Relaxed point defects in Ge2MgLi4TeSe6 (Cc)

Each is one defect in a periodic cell, named by the atoms that it adds and removes. Nearby atoms may have rearranged, and its site needn't be the most stable one. Unless it was free, the lattice is the bulk crystal's, which may come from another functional.

One Se vacancy (Ge8Li16Mg4Se23Te4, charge +2), relaxed in r2SCAN:
55
Lattice="-9.0818 3.5973 -0.0232 0.6221 0 -10.7072 -9.0818 -10.7918 -0.0232" pbc="T T T"
Ge -8.5 -2.381 -10.692
Se -4.853 -6.215 -10.534
Se -5.232 1.043 -10.369
Ge -13.455 -4.853 -10.112
Ge -4.531 -1.14 -10.009
Se -10.422 -8.352 -9.715
Se -10.271 -1.245 -9.639
Li -9.81 1.329 -9.306
Te -15.63 -6.002 -9.109
Li -9.685 -6.016 -9.054
Te -6.539 -2.42 -8.937
Li -5.835 -5.038 -8.549
Se -11.924 -5.084 -8.316
Se -2.896 -1.401 -8.327
Li -6.119 1.997 -8.205
Mg -11.35 -2.665 -7.76
Mg -2.322 1.009 -7.708
Se -8.274 1.102 -7.277
Se -7.828 -5.967 -6.965
Li -7.423 -8.564 -6.597
Se -13.292 -8.379 -6.624
Se -4.128 -4.82 -6.604
Li -7.424 -1.111 -6.55
Li -12.731 -5.946 -6.087
Se -9.454 -9.854 -6.029
Li -3.645 -2.258 -6.041
Se -9.463 -2.604 -5.939
Ge -5.787 -6.035 -5.502
Ge -8.911 2.322 -5.424
Ge -8.92 -4.73 -5.18
Se -14.594 -4.655 -5
Se -5.496 -0.96 -4.947
Ge -4.923 1.278 -4.66
Se -10.731 -5.986 -4.448
Se -10.776 1.28 -4.388
Li -10.193 -8.506 -4.085
Li -10.107 -1.138 -3.972
Te -6.868 -4.602 -3.589
Te -6.985 2.555 -3.624
Se -12.338 -9.253 -2.994
Li -15.555 -5.447 -2.81
Li -6.339 -1.809 -2.774
Mg -2.572 -0.875 -2.388
Se -8.791 -8.071 -1.931
Mg -10.883 -6.11 -1.862
Se -8.625 -1.234 -1.937
Se -13.455 -6.037 -1.334
Li -7.804 1.09 -1.282
Li -7.482 -6.042 -1.227
Se -4.434 -2.31 -1.24
Li -13.068 -8.485 -0.667
Se -9.715 2.737 -0.662
Li -12.757 -1.029 -0.523
Se -9.409 -4.717 -0.305
Ge -9.224 -9.443 -0.044

One Se vacancy (Ge8Li16Mg4Se23Te4, charge -2), relaxed in r2SCAN:
55
Lattice="-9.0818 3.5973 -0.0232 0.6221 0 -10.7072 -9.0818 -10.7918 -0.0232" pbc="T T T"
Ge -8.482 -2.437 -10.579
Se -5.149 -6.065 -10.349
Se -4.978 1.332 -10.212
Li -10.599 -5.958 -10.122
Ge -4.757 -1.201 -10.065
Ge -13.584 -4.674 -10.01
Se -10.352 -8.446 -9.767
Se -10.394 -1.317 -9.736
Li -9.964 1.226 -9.255
Te -15.674 -5.922 -8.942
Te -6.883 -2.882 -8.628
Se -11.953 -4.932 -8.284
Se -2.978 -1.47 -8.28
Li -6.065 -5.377 -8.156
Li -6.057 2.144 -8.185
Mg -2.424 0.92 -7.862
Mg -11.194 -2.534 -7.595
Se -8.196 1.174 -7.345
Se -13.238 -8.417 -6.571
Se -4.171 -4.847 -6.572
Li -7.591 -1.153 -6.558
Li -7.498 -8.405 -6.478
Se -9.517 -9.808 -6.012
Li -12.632 -5.966 -6.008
Li -3.584 -2.345 -6.024
Ge -8.687 -4.977 -5.744
Se -9.47 -2.641 -5.72
Ge -8.869 2.357 -5.469
Se -14.569 -4.587 -5.032
Se -5.539 -1.039 -5.003
Ge -4.872 1.154 -4.653
Ge -4.843 -5.949 -4.583
Se -10.604 -6.028 -4.513
Se -10.644 1.234 -4.387
Li -10.186 -8.44 -3.908
Te -6.887 -4.668 -3.644
Li -10.002 -1.207 -3.643
Te -6.906 2.492 -3.642
Se -12.304 -9.421 -2.974
Li -15.31 -5.636 -2.854
Se -12.253 -2.215 -2.935
Li -6.183 -2.054 -2.765
Mg -11.438 -4.589 -2.586
Mg -2.433 -1.009 -2.329
Se -8.448 -8.372 -1.96
Se -8.315 -1.14 -1.678
Li -7.65 -6.067 -1.328
Se -4.219 -2.405 -1.313
Se -13.347 -5.866 -1.213
Li -7.545 1.202 -1.047
Li -12.929 -8.378 -0.759
Se -9.626 -4.595 -0.743
Li -12.93 -1.176 -0.716
Se -9.619 2.626 -0.547
Ge -9.119 -9.522 -0.048

One Se vacancy (Ge8Li16Mg4Se23Te4, charge +1, atomic moments summing to 0.6 μB), relaxed in r2SCAN:
55
Lattice="-9.0818 3.5973 -0.0232 0.6221 0 -10.7072 -9.0818 -10.7918 -0.0232" pbc="T T T"
Ge -8.51 -2.373 -10.686
Se -4.886 -6.235 -10.553
Se -5.237 1.055 -10.365
Ge -13.459 -4.852 -10.099
Ge -4.544 -1.133 -9.999
Se -10.413 -8.345 -9.725
Se -10.297 -1.255 -9.644
Li -9.826 1.303 -9.294
Te -15.635 -6.021 -9.121
Li -9.681 -5.999 -8.984
Te -6.539 -2.436 -8.934
Li -5.851 -5.098 -8.529
Se -11.931 -5.078 -8.308
Se -2.897 -1.371 -8.324
Li -6.105 2.017 -8.202
Mg -11.316 -2.664 -7.714
Mg -2.297 1.028 -7.707
Se -8.256 1.12 -7.282
Se -7.856 -6 -7.064
Se -4.092 -4.821 -6.669
Li -7.401 -8.513 -6.622
Se -13.279 -8.384 -6.62
Li -7.46 -1.126 -6.545
Li -12.705 -5.947 -6.058
Li -3.653 -2.326 -6.064
Se -9.435 -9.836 -6.022
Se -9.465 -2.588 -5.917
Ge -5.793 -6.021 -5.508
Ge -8.91 2.332 -5.426
Ge -8.83 -4.744 -5.164
Se -14.576 -4.688 -5.04
Se -5.495 -0.98 -4.964
Ge -4.924 1.254 -4.667
Se -10.741 -5.955 -4.427
Se -10.775 1.278 -4.399
Li -10.231 -8.452 -4.105
Li -10.122 -1.157 -3.977
Te -6.981 2.546 -3.619
Te -6.76 -4.583 -3.469
Se -12.344 -9.286 -2.995
Li -15.511 -5.404 -2.845
Li -6.388 -1.854 -2.806
Mg -2.583 -0.9 -2.389
Se -8.794 -8.086 -1.944
Mg -10.871 -6.054 -1.882
Se -8.649 -1.197 -1.918
Se -13.445 -6.034 -1.325
Li -7.812 1.103 -1.27
Li -7.513 -6.028 -1.25
Se -4.464 -2.302 -1.236
Li -13.062 -8.478 -0.676
Se -9.735 2.727 -0.653
Li -12.798 -1.043 -0.532
Se -9.429 -4.712 -0.262
Ge -9.218 -9.448 -0.054

One Se vacancy (Ge8Li16Mg4Se23Te4, charge -1, atomic moments summing to 0.6 μB), relaxed in r2SCAN:
55
Lattice="-9.0818 3.5973 -0.0232 0.6221 0 -10.7072 -9.0818 -10.7918 -0.0232" pbc="T T T"
Ge -8.507 -9.584 -10.669
Se -5.174 -5.978 -10.292
Se -5.161 1.068 -10.308
Li -10.639 -5.971 -10.118
Ge -13.654 -4.702 -10.016
Ge -4.551 -1.16 -9.98
Se -10.408 -1.27 -9.775
Se -10.379 -8.486 -9.71
Li -9.883 1.207 -9.24
Te -6.643 -2.387 -8.926
Te -15.778 -6.135 -8.847
Se -11.954 -4.985 -8.266
Se -2.916 -1.399 -8.266
Li -6.023 -5.053 -8.189
Li -6.042 2.004 -8.15
Mg -11.225 -2.622 -7.672
Mg -2.214 0.994 -7.646
Se -8.24 1.195 -7.263
Se -13.219 -8.44 -6.56
Se -4.122 -4.857 -6.56
Li -7.477 -8.378 -6.532
Li -7.494 -1.078 -6.531
Li -12.611 -5.941 -6.003
Se -9.316 -2.699 -5.968
Li -3.57 -2.4 -6.002
Se -9.471 -9.769 -5.807
Ge -8.636 -5.066 -5.772
Ge -8.855 2.378 -5.368
Se -14.576 -4.602 -5.02
Se -5.484 -1.063 -4.991
Ge -4.856 -5.979 -4.593
Ge -4.851 1.147 -4.628
Se -10.557 -5.986 -4.519
Se -10.666 1.228 -4.369
Li -10.105 -1.316 -3.962
Li -10.171 -8.364 -3.741
Te -6.896 -4.702 -3.649
Te -6.871 2.506 -3.609
Se -12.249 -2.2 -2.963
Se -12.314 -9.442 -2.927
Li -15.254 -5.593 -2.785
Li -6.344 -2.054 -2.83
Mg -11.433 -4.605 -2.554
Mg -2.489 -1.026 -2.305
Se -8.43 -8.405 -1.852
Se -8.503 -1.116 -1.936
Li -7.626 -6.071 -1.268
Se -13.244 -5.95 -1.272
Se -4.444 -2.338 -1.191
Li -7.707 1.134 -1.226
Li -12.978 -8.437 -0.691
Se -9.597 -4.56 -0.676
Li -12.989 -1.223 -0.726
Se -9.689 2.578 -0.547
Ge -9.171 -2.324 -0.067

One Te vacancy (Ge8Li16Mg4Se24Te3, charge +2), loosely relaxed in r2SCAN:
55
Lattice="-9.0818 3.5973 -0.0232 0.6221 0 -10.7072 -9.0818 -10.7918 -0.0232" pbc="T T T"
Se -5.275 -6.218 -10.293
Se -5.16 1.081 -10.315
Ge -13.103 -4.479 -10.179
Ge -4.585 -1.165 -10.015
Se -10.303 -8.424 -9.673
Se -10.43 -1.293 -9.749
Li -9.723 -5.887 -9.295
Li -9.895 1.177 -9.246
Te -6.605 -2.472 -8.973
Se -11.884 -4.963 -8.315
Se -2.943 -1.459 -8.331
Li -5.973 -5.128 -8.085
Li -5.972 1.688 -8.04
Mg -2.226 0.881 -7.664
Mg -11.165 -2.529 -7.599
Se -8.163 -6.04 -7.313
Se -8.235 1.086 -7.3
Se -13.167 -8.46 -6.579
Se -4.073 -4.86 -6.519
Li -7.365 -1.138 -6.545
Li -7.467 -8.235 -6.379
Se -9.341 -9.853 -6.015
Li -12.68 -6.007 -6.013
Li -3.559 -2.386 -6.04
Se -9.305 -2.605 -5.845
Ge -8.803 -4.858 -5.415
Ge -8.841 2.309 -5.428
Se -14.521 -4.663 -4.991
Se -5.402 -1.05 -4.953
Ge -4.83 -6.035 -4.614
Ge -4.856 1.182 -4.626
Se -10.661 -5.963 -4.461
Se -10.681 1.228 -4.437
Li -10.243 -8.47 -4.067
Li -10.201 -1.234 -3.857
Te -6.877 -4.714 -3.633
Te -6.902 2.49 -3.64
Se -12.306 -9.36 -2.925
Li -15.42 -5.637 -2.874
Se -12.328 -2.193 -2.895
Li -6.443 -1.961 -2.845
Mg -11.491 -4.566 -2.47
Mg -2.678 -1.053 -2.483
Se -8.58 -8.351 -2.024
Se -8.585 -1.076 -1.902
Li -7.772 -6.053 -1.341
Li -7.649 1.129 -1.279
Se -13.477 -5.921 -1.225
Se -4.545 -2.349 -1.234
Li -13.024 -1.16 -0.666
Se -9.787 2.564 -0.67
Li -12.966 -8.429 -0.626
Se -9.673 -4.57 -0.625
Ge -9.691 -9.569 -0.489
Ge -9.175 -2.325 -0.045

One Te vacancy (Ge8Li16Mg4Se24Te3, charge -2), relaxed in r2SCAN:
55
Lattice="-9.0818 3.5973 -0.0232 0.6221 0 -10.7072 -9.0818 -10.7918 -0.0232" pbc="T T T"
Ge -8.21 -9.563 -10.46
Se -5.162 1.09 -10.436
Se -5.163 -6.188 -10.336
Ge -4.541 -1.119 -10.031
Se -10.392 -8.456 -9.784
Ge -13.966 -4.996 -9.834
Se -10.38 -1.26 -9.794
Li -9.894 1.254 -9.348
Li -9.958 -6.031 -9.235
Te -6.585 -2.421 -8.997
Li -5.986 -5.152 -8.271
Se -11.961 -4.987 -8.274
Se -2.933 -1.352 -8.3
Li -6.007 1.949 -8.219
Mg -11.257 -9.714 -7.8
Mg -11.306 -2.657 -7.776
Se -8.172 -6.01 -7.322
Se -8.226 1.207 -7.335
Se -13.225 -8.428 -6.611
Li -7.434 -8.261 -6.555
Se -4.105 -4.826 -6.575
Li -7.458 -1.074 -6.637
Li -12.577 -5.928 -6.085
Se -9.373 -9.783 -5.967
Se -9.384 -2.592 -5.965
Li -3.586 -2.347 -6.036
Ge -8.847 -4.837 -5.428
Ge -8.834 2.374 -5.415
Se -14.542 -4.658 -5.05
Se -5.52 -1.045 -5.039
Ge -4.847 -6.036 -4.676
Ge -4.86 1.167 -4.665
Se -10.67 -5.921 -4.386
Se -10.685 1.272 -4.422
Li -10.117 -8.408 -3.855
Li -10.186 -1.241 -3.922
Te -6.888 -4.735 -3.636
Te -6.88 2.517 -3.639
Se -12.292 -9.434 -3.008
Se -12.308 -2.219 -2.974
Li -6.299 -2.043 -2.861
Li -15.416 -5.468 -2.786
Mg -11.652 -4.65 -2.289
Mg -2.402 -0.993 -2.267
Se -8.497 -1.233 -1.989
Se -8.565 -8.411 -1.916
Li -7.813 1.078 -1.279
Li -7.702 -6.196 -1.21
Se -13.542 -5.963 -1.238
Se -4.422 -2.336 -1.212
Li -12.886 -8.336 -0.735
Li -13.047 -1.29 -0.684
Se -9.676 -4.622 -0.573
Se -9.655 2.562 -0.574
Ge -9.176 -2.383 -0.081

One Te vacancy (Ge8Li16Mg4Se24Te3, charge +1, atomic moments summing to 0.6 μB), loosely relaxed in r2SCAN:
55
Lattice="-9.0818 3.5973 -0.0232 0.6221 0 -10.7072 -9.0818 -10.7918 -0.0232" pbc="T T T"
Se -5.199 -6.2 -10.308
Se -5.097 1.092 -10.328
Ge -4.562 -1.164 -10.018
Ge -13.61 -4.816 -9.948
Se -10.261 -8.404 -9.685
Se -10.411 -1.246 -9.739
Li -9.774 -5.812 -9.307
Li -9.863 1.203 -9.239
Te -6.603 -2.433 -8.967
Se -11.9 -5.007 -8.297
Se -2.915 -1.427 -8.328
Li -6.034 -5.166 -8.186
Li -5.911 1.73 -8.057
Mg -11.261 -2.605 -7.683
Mg -2.205 0.923 -7.677
Se -8.215 -6.061 -7.294
Se -8.178 1.122 -7.316
Se -13.137 -8.436 -6.554
Se -4.129 -4.857 -6.572
Li -7.39 -1.133 -6.543
Li -7.437 -8.237 -6.399
Li -12.603 -5.924 -6.051
Li -3.557 -2.409 -6.066
Se -9.331 -9.841 -6.003
Se -9.353 -2.612 -5.915
Ge -8.849 -4.854 -5.407
Ge -8.818 2.316 -5.435
Se -14.512 -4.654 -4.991
Se -5.405 -1.065 -4.961
Ge -4.843 -6.015 -4.644
Ge -4.828 1.162 -4.633
Se -10.659 1.199 -4.472
Se -10.688 -5.922 -4.377
Li -10.245 -8.426 -4.056
Li -10.157 -1.269 -3.885
Te -6.902 -4.733 -3.623
Te -6.866 2.495 -3.648
Se -12.274 -9.429 -2.933
Se -12.323 -2.148 -2.944
Li -15.34 -5.631 -2.838
Li -6.435 -1.995 -2.837
Mg -2.663 -1.115 -2.492
Mg -11.607 -4.543 -2.364
Se -8.543 -8.337 -2.026
Se -8.558 -1.034 -1.903
Li -7.611 1.164 -1.268
Li -7.729 -6.041 -1.211
Se -13.471 -5.949 -1.21
Se -4.528 -2.387 -1.217
Li -12.938 -8.364 -0.685
Li -13.012 -1.256 -0.658
Se -9.768 2.564 -0.683
Se -9.663 -4.513 -0.637
Ge -9.66 -9.559 -0.502
Ge -9.173 -2.284 -0.045

One Te vacancy (Ge8Li16Mg4Se24Te3, charge -1, atomic moments summing to 0.7 μB), loosely relaxed in r2SCAN:
55
Lattice="-9.0818 3.5973 -0.0232 0.6221 0 -10.7072 -9.0818 -10.7918 -0.0232" pbc="T T T"
Ge -8.131 -9.489 -10.618
Se -5.248 -6.189 -10.363
Se -5.098 1.091 -10.402
Ge -14.02 -4.944 -9.989
Ge -4.517 -1.131 -10.013
Se -10.224 -8.455 -9.755
Se -10.398 -1.268 -9.775
Li -9.871 1.256 -9.328
Li -9.999 -5.984 -9.235
Te -6.585 -2.431 -9
Se -12.149 -5.042 -8.346
Se -2.904 -1.369 -8.29
Li -6.045 -5.164 -8.238
Li -5.973 1.822 -8.158
Mg -11.199 -9.751 -7.79
Mg -11.376 -2.7 -7.798
Se -8.248 -6.007 -7.312
Se -8.229 1.175 -7.316
Se -13.176 -8.459 -6.605
Se -4.127 -4.832 -6.591
Li -7.478 -1.107 -6.612
Li -7.481 -8.217 -6.465
Li -12.611 -5.967 -6.068
Se -9.454 -2.601 -5.983
Li -3.56 -2.359 -6.016
Se -9.352 -9.806 -5.947
Ge -8.88 -4.819 -5.416
Ge -8.819 2.349 -5.4
Se -14.54 -4.646 -5.057
Se -5.501 -1.062 -5.032
Ge -4.861 -6.022 -4.679
Ge -4.831 1.143 -4.661
Se -10.694 -5.914 -4.365
Se -10.669 1.281 -4.376
Li -10.168 -8.419 -3.913
Li -10.197 -1.237 -3.915
Te -6.894 -4.682 -3.651
Te -6.859 2.491 -3.636
Se -12.281 -9.428 -2.982
Se -12.335 -2.201 -2.965
Li -15.41 -5.532 -2.87
Li -6.272 -1.995 -2.826
Mg -11.676 -4.619 -2.292
Mg -2.342 -0.964 -2.234
Se -8.526 -8.359 -2.006
Se -8.505 -1.216 -1.973
Li -7.761 -6.105 -1.289
Li -7.725 1.072 -1.273
Se -13.584 -5.996 -1.243
Se -4.368 -2.321 -1.198
Li -12.819 -8.374 -0.686
Li -13.047 -1.277 -0.682
Se -9.725 -4.608 -0.554
Se -9.536 2.624 -0.532
Ge -9.185 -2.371 -0.071

One Li vacancy (Ge8Li15Mg4Se24Te4, charge -1), loosely relaxed in r2SCAN:
55
Lattice="-9.0818 3.5973 -0.0232 0.6221 0 -10.7072 -9.0818 -10.7918 -0.0232" pbc="T T T"
Se -5.236 -6.17 -10.412
Se -5.15 1.072 -10.346
Ge -13.605 -4.713 -10.037
Ge -4.556 -1.155 -10.008
Se -10.392 -1.28 -9.768
Se -10.372 -8.464 -9.712
Li -9.786 -5.948 -9.384
Li -9.879 1.212 -9.275
Te -15.632 -6.086 -9.019
Te -6.596 -2.449 -8.99
Se -11.935 -5.02 -8.361
Se -2.921 -1.402 -8.296
Li -6.006 -5.202 -8.244
Li -6.031 2.018 -8.189
Mg -11.263 -2.632 -7.707
Mg -2.183 0.983 -7.669
Se -8.209 -6.019 -7.313
Se -8.227 1.177 -7.289
Se -13.213 -8.477 -6.575
Li -7.412 -8.302 -6.639
Se -4.123 -4.865 -6.575
Li -7.43 -1.105 -6.607
Li -12.636 -5.971 -6.093
Li -3.591 -2.387 -6.027
Se -9.389 -9.784 -5.889
Se -9.367 -2.615 -5.907
Ge -8.822 -4.866 -5.393
Ge -8.847 2.366 -5.392
Se -14.538 -4.685 -5.06
Se -5.498 -1.07 -4.975
Ge -4.881 -6.051 -4.66
Ge -4.868 1.148 -4.624
Se -10.711 -5.93 -4.428
Se -10.692 1.261 -4.395
Li -10.181 -1.243 -3.879
Li -10.14 -8.392 -3.817
Te -6.882 2.529 -3.623
Te -6.955 -4.902 -3.531
Se -12.326 -2.212 -2.965
Se -12.312 -9.403 -2.946
Li -15.445 -5.409 -2.811
Li -6.391 -2.154 -2.842
Mg -11.53 -4.592 -2.334
Mg -2.5 -1.001 -2.312
Se -8.507 -1.116 -1.945
Se -8.549 -8.199 -1.848
Li -7.714 1.139 -1.253
Se -13.506 -5.923 -1.248
Se -4.443 -2.35 -1.206
Li -12.942 -8.38 -0.675
Se -9.527 -4.593 -0.695
Li -13.025 -1.27 -0.68
Se -9.679 2.616 -0.576
Ge -9.146 -9.51 -0.068
Ge -9.175 -2.367 -0.097

One Mg vacancy (Ge8Li16Mg3Se24Te4, charge -2), loosely relaxed in r2SCAN:
55
Lattice="-9.0818 3.5973 -0.0232 0.6221 0 -10.7072 -9.0818 -10.7918 -0.0232" pbc="T T T"
Se -5.202 -6.187 -10.376
Se -5.161 1.064 -10.358
Ge -13.558 -4.777 -10.014
Ge -4.549 -1.164 -9.999
Se -10.354 -8.398 -9.753
Se -10.323 -1.309 -9.722
Li -9.898 1.13 -9.271
Li -9.858 -5.821 -9.222
Te -15.655 -6.101 -9.035
Te -6.572 -2.48 -9.021
Se -12.02 -5.012 -8.336
Se -2.898 -1.345 -8.297
Li -6.009 2.019 -8.186
Li -5.928 -5.233 -8.136
Mg -11.275 -9.742 -7.723
Se -8.181 -6.019 -7.278
Se -8.2 1.166 -7.293
Se -13.199 -8.405 -6.559
Li -7.38 -8.28 -6.616
Li -7.51 -1.184 -6.593
Se -4.058 -4.877 -6.541
Li -12.635 -5.844 -6.066
Li -3.598 -2.452 -6.065
Se -9.461 -2.633 -6.004
Se -9.377 -9.783 -5.928
Ge -8.841 -4.756 -5.419
Ge -8.856 2.356 -5.417
Se -14.558 -4.617 -5.004
Se -5.475 -1.065 -5.035
Ge -4.841 -5.964 -4.679
Ge -4.866 1.146 -4.659
Se -10.675 -5.927 -4.402
Se -10.688 1.255 -4.412
Li -10.17 -1.31 -3.97
Li -10.209 -8.392 -3.903
Te -6.916 -4.758 -3.566
Te -6.894 2.493 -3.635
Se -12.325 -9.427 -2.955
Li -15.406 -5.544 -2.864
Se -12.322 -2.167 -2.925
Li -6.315 -2.096 -2.877
Mg -11.579 -4.561 -2.387
Mg -2.508 -1.027 -2.334
Se -8.551 -8.405 -1.953
Se -8.456 -1.159 -2.023
Se -13.515 -5.938 -1.284
Li -7.739 1.094 -1.263
Li -7.767 -6.124 -1.247
Se -4.428 -2.362 -1.199
Li -12.959 -8.373 -0.686
Se -9.674 -4.559 -0.626
Li -12.916 -1.269 -0.598
Se -9.717 2.577 -0.562
Ge -9.186 -2.283 -0.11
Ge -9.169 -9.57 -0.037

One Mg vacancy (Ge8Li16Mg3Se24Te4, charge -1, atomic moments summing to 0.6 μB), relaxed in r2SCAN:
55
Lattice="-9.0818 3.5973 -0.0232 0.6221 0 -10.7072 -9.0818 -10.7918 -0.0232" pbc="T T T"
Se -5.201 -6.181 -10.432
Se -5.162 1.054 -10.356
Ge -13.561 -4.767 -10.033
Ge -4.547 -1.165 -9.982
Se -10.354 -8.405 -9.749
Se -10.315 -1.312 -9.73
Li -9.855 -5.852 -9.221
Li -9.887 1.164 -9.246
Te -15.641 -6.077 -9.023
Te -6.57 -2.503 -8.985
Se -11.993 -4.872 -8.349
Se -2.903 -1.362 -8.28
Li -5.899 -5.256 -8.188
Li -6.013 2.014 -8.189
Mg -2.187 1.036 -7.699
Se -8.156 -5.999 -7.295
Se -8.208 1.176 -7.292
Se -13.2 -8.411 -6.577
Li -7.39 -8.278 -6.606
Li -7.573 -1.158 -6.583
Se -4.067 -4.867 -6.506
Li -12.613 -5.852 -6.089
Se -9.6 -2.672 -6.091
Li -3.576 -2.397 -6.024
Se -9.373 -9.782 -5.932
Ge -8.863 -4.768 -5.441
Ge -8.854 2.364 -5.411
Se -14.546 -4.632 -4.996
Se -5.518 -1.059 -5.036
Ge -4.876 1.153 -4.669
Ge -4.833 -6.007 -4.63
Se -10.662 -5.942 -4.405
Se -10.683 1.259 -4.395
Li -10.164 -1.278 -3.98
Li -10.216 -8.427 -3.911
Te -6.894 -4.676 -3.63
Te -6.896 2.485 -3.633
Se -12.334 -9.432 -2.968
Li -15.411 -5.584 -2.856
Se -12.298 -2.181 -2.92
Li -6.291 -2.024 -2.831
Mg -11.579 -4.589 -2.379
Mg -2.497 -1.017 -2.315
Se -8.549 -8.408 -1.969
Se -8.494 -1.176 -1.994
Li -7.764 -6.137 -1.286
Se -13.507 -5.957 -1.273
Li -7.743 1.094 -1.256
Se -4.42 -2.367 -1.177
Li -12.952 -8.403 -0.69
Se -9.666 -4.598 -0.624
Li -12.924 -1.266 -0.604
Se -9.703 2.59 -0.545
Ge -9.161 -2.348 -0.083
Ge -9.156 -9.552 -0.038

One Ge vacancy (Ge7Li16Mg4Se24Te4, charge -4), loosely relaxed in r2SCAN:
55
Lattice="-9.0818 3.5973 -0.0232 0.6221 0 -10.7072 -9.0818 -10.7918 -0.0232" pbc="T T T"
Se -5.276 -6.135 -10.327
Se -5.212 1.044 -10.311
Ge -13.642 -4.69 -10.096
Ge -4.555 -1.206 -9.994
Se -10.336 -8.404 -9.874
Se -10.247 -1.258 -9.751
Li -9.79 -5.867 -9.281
Li -9.829 1.202 -9.286
Te -15.709 -6.007 -8.982
Te -6.408 -2.808 -9.017
Se -11.961 -4.935 -8.43
Se -2.807 -1.253 -8.383
Li -6.031 2.116 -8.168
Mg -11.245 -9.698 -7.8
Mg -11.411 -2.449 -7.706
Se -8.268 -5.887 -7.251
Se -8.179 1.157 -7.277
Se -4.117 -4.498 -7.079
Li -7.647 -8.241 -6.659
Li -7.449 -1.28 -6.692
Se -13.165 -8.44 -6.608
Li -3.475 -2.403 -6.159
Li -12.7 -5.85 -6.108
Li -5.669 -6.077 -5.984
Se -9.496 -9.82 -5.901
Se -9.517 -2.543 -5.891
Se -14.736 -4.883 -5.427
Ge -8.851 2.343 -5.386
Ge -8.894 -4.77 -5.28
Se -5.425 -1.093 -5.074
Ge -4.869 1.132 -4.702
Se -10.832 -5.855 -4.351
Se -10.668 1.21 -4.395
Li -10.258 -8.303 -3.887
Te -6.808 -4.843 -3.774
Li -10.339 -1.361 -3.743
Te -6.866 2.483 -3.638
Li -15.241 -5.259 -3.14
Li -6.351 -2.263 -2.926
Se -12.463 -2.087 -2.885
Se -3.264 1.349 -2.938
Mg -11.66 -4.341 -2.367
Mg -2.514 -1.05 -2.357
Se -8.474 -8.365 -2.056
Se -8.411 -1.172 -1.997
Li -7.684 -5.993 -1.421
Se -13.548 -5.927 -1.298
Li -7.69 1.069 -1.311
Se -4.419 -2.359 -1.217
Li -13.043 -8.379 -0.716
Li -12.922 -1.338 -0.654
Se -9.686 -4.576 -0.629
Se -9.659 2.593 -0.64
Ge -9.086 -9.537 -0.14
Ge -9.03 -2.357 -0.062

One Ge vacancy (Ge7Li16Mg4Se24Te4, charge -3, atomic moments summing to 0.6 μB), loosely relaxed in r2SCAN:
55
Lattice="-9.0818 3.5973 -0.0232 0.6221 0 -10.7072 -9.0818 -10.7918 -0.0232" pbc="T T T"
Se -5.166 1.112 -10.356
Se -5.16 -6.062 -10.157
Ge -4.575 -1.149 -10.064
Ge -13.61 -4.673 -10.039
Se -10.343 -8.427 -9.851
Se -10.285 -1.278 -9.767
Li -9.729 -5.931 -9.279
Li -9.854 1.222 -9.336
Te -6.499 -2.642 -9.056
Te -15.7 -5.972 -8.984
Se -11.91 -5.026 -8.411
Se -2.885 -1.341 -8.395
Li -6.049 2.127 -8.203
Mg -2.191 1.024 -7.785
Mg -11.246 -2.612 -7.744
Se -8.219 1.191 -7.325
Se -8.195 -5.87 -7.241
Li -7.674 -8.279 -6.658
Se -3.931 -4.77 -6.689
Li -7.47 -1.181 -6.681
Se -13.184 -8.458 -6.643
Li -12.712 -5.898 -6.104
Li -3.524 -2.393 -6.142
Li -5.818 -6.2 -5.957
Se -9.532 -9.806 -5.895
Se -9.45 -2.567 -5.88
Se -14.766 -4.96 -5.416
Ge -8.878 2.359 -5.415
Ge -8.852 -4.789 -5.258
Se -5.463 -1.095 -5.072
Ge -4.876 1.138 -4.723
Se -10.821 -5.839 -4.371
Se -10.688 1.212 -4.422
Li -10.24 -8.281 -3.864
Li -10.272 -1.306 -3.773
Te -6.777 -4.88 -3.745
Te -6.902 2.451 -3.658
Li -15.351 -5.389 -3.137
Se -12.359 -9.409 -2.982
Se -12.444 -2.022 -2.991
Li -6.37 -2.265 -2.949
Mg -11.685 -4.314 -2.438
Mg -2.526 -1.017 -2.391
Se -8.472 -8.27 -2.006
Se -8.414 -1.168 -1.967
Li -7.588 -5.939 -1.316
Se -13.564 -5.822 -1.307
Se -4.442 -2.342 -1.257
Li -7.702 1.098 -1.296
Li -13.002 -8.289 -0.751
Se -9.711 -4.584 -0.659
Li -12.92 -1.295 -0.714
Se -9.664 2.618 -0.666
Ge -9.084 -9.516 -0.137
Ge -9.092 -2.385 -0.1

One interstitial Se atom (Ge8Li16Mg4Se25Te4, charge -2), loosely relaxed in r2SCAN:
57
Lattice="-9.0818 3.5973 -0.0232 0.6221 0 -10.7072 -9.0818 -10.7918 -0.0232" pbc="T T T"
Ge -8.127 -2.441 -10.698
Se -11.648 -2.491 -10.512
Se -6.027 -6.552 -10.325
Se -5.161 1.01 -10.285
Ge -13.178 -4.284 -10.203
Ge -4.341 -1.151 -10.031
Se -10.304 -8.488 -9.843
Li -9.92 -5.987 -9.241
Li -9.713 1.368 -9.245
Te -15.65 -6.33 -9.053
Te -6.067 -2.839 -9.118
Se -9.156 -1.063 -9.098
Se -2.734 -1.311 -8.297
Se -12.068 -5.094 -8.22
Li -6.048 -5.509 -8.1
Li -6.125 1.941 -8.142
Mg -11.07 -2.658 -7.956
Mg -11.214 -9.687 -7.729
Se -8.356 -6.008 -7.225
Se -8.279 1.147 -7.145
Li -7.492 -8.413 -6.863
Li -7.534 -1.306 -6.932
Se -4.033 -4.922 -6.771
Se -13.222 -8.423 -6.591
Li -3.549 -2.407 -6.115
Li -12.672 -5.976 -5.901
Se -9.443 -9.716 -5.843
Se -9.488 -2.597 -5.809
Ge -8.956 -4.819 -5.314
Ge -8.871 2.434 -5.323
Se -14.67 -4.653 -5.175
Se -5.526 -1.071 -5.169
Ge -4.835 -6.068 -4.857
Ge -4.911 1.127 -4.702
Se -10.722 1.277 -4.387
Se -10.75 -5.803 -4.133
Li -10.337 -8.341 -3.864
Te -6.845 -4.71 -3.751
Li -10.276 -1.224 -3.763
Te -6.866 2.497 -3.593
Se -12.571 -2.092 -3.003
Li -15.288 -5.537 -2.889
Li -6.193 -2.01 -2.943
Se -3.34 1.389 -2.926
Mg -2.424 -0.93 -2.372
Se -8.556 -8.71 -2.128
Mg -11.547 -4.26 -1.997
Se -8.388 -1.291 -1.991
Li -7.959 -6.337 -1.704
Se -4.294 -2.308 -1.277
Se -13.421 -5.871 -1.248
Li -7.709 1.015 -1.239
Li -13.015 -8.351 -0.643
Li -5.061 -4.734 -0.638
Se -9.684 2.493 -0.622
Se -9.47 -4.654 -0.486
Ge -9.04 -9.684 -0.037
